Relaxed structures: Cu7In3 with Ga on 2 of 12 In sites

The cell and atoms relaxed within their starting symmetry. The learned potential PET-MAD chose the sites of any additives.

The crystal (Cu28Ga2In10), relaxed in r2SCAN:
{"group": "P-1", "cell": {"a": 6.664, "b": 8.994, "c": 9.899, "alpha": 106.81, "beta": 97.25, "gamma": 90.58}, "sites": [["Cu", "1a", 0, 0, 0], ["Cu", "1b", 0, 0, 0.5], ["Cu", "2i", 0.0268, 0.9812, 0.7479], ["Cu", "2i", 0.0741, 0.766, 0.0894], ["Cu", "2i", 0.1503, 0.243, 0.7127], ["Cu", "2i", 0.1584, 0.5764, 0.2357], ["Cu", "2i", 0.1688, 0.5317, 0.6966], ["Cu", "2i", 0.2472, 0.8592, 0.3423], ["Cu", "2i", 0.2705, 0.4585, 0.4458], ["Cu", "2i", 0.2796, 0.156, 0.4277], ["Cu", "2i", 0.2974, 0.1485, 0.9398], ["Cu", "2i", 0.3349, 0.0069, 0.1647], ["Cu", "2i", 0.4481, 0.6995, 0.6462], ["Cu", "2i", 0.4496, 0.7107, 0.1458], ["Cu", "2i", 0.4724, 0.4212, 0.1507], ["Ga", "2i", 0.4845, 0.3573, 0.6224], ["In", "2i", 0.0664, 0.7089, 0.5167], ["In", "2i", 0.1376, 0.2701, 0.189], ["In", "2i", 0.2118, 0.473, 0.9489], ["In", "2i", 0.3274, 0.835, 0.8992], ["In", "2i", 0.3789, 0.0048, 0.6363]]}
